Relaxed point defects in Co (P63/mmc)

Each is one defect in a periodic cell, named by the atoms that it adds and removes. Nearby atoms may have rearranged, and its site needn't be the most stable one. Unless it was free, the lattice is the bulk crystal's, which may come from another functional.

One interstitial H atom (Co32H, net moment 56.2 μB), relaxed in r2SCAN with the lattice free:
33
Lattice="6.1956 2.1383 4.0341 6.1973 2.1373 -4.0362 -1.246 6.4347 -4.0341" pbc="T T T"
Co 3.712 4.998 -5.003
Co 6.196 4.996 -5.004
Co 2.465 7.141 -4.999
Co 4.953 7.113 -4.988
Co 7.441 7.135 -5.001
Co 8.671 9.283 -5.004
Co 6.197 3.597 -3.051
Co 9.883 9.982 -3.051
Co 3.708 3.575 -3.037
Co 0.022 5.703 -3.049
Co 2.48 5.717 -3.036
Co 4.954 5.714 -3.035
Co 7.437 5.712 -3.036
Co 3.711 7.858 -3.034
Co 6.196 7.854 -3.034
Co 8.672 7.85 -3.036
H 6.198 2.138 -2.002
Co 1.241 0.714 -0.969
Co 2.473 2.856 -0.967
Co 4.93 2.869 -0.954
Co 7.462 2.866 -0.954
Co 3.714 5.005 -0.967
Co 6.194 5.007 -0.965
Co 8.673 4.998 -0.969
Co 11.15 4.994 -0.97
Co 4.952 7.142 -0.969
Co 7.433 7.14 -0.969
Co 2.488 1.432 0.996
Co 3.715 3.571 1
Co 6.196 3.569 1
Co 8.674 3.565 0.999
Co 4.954 5.703 0.996
Co 7.435 5.706 0.998
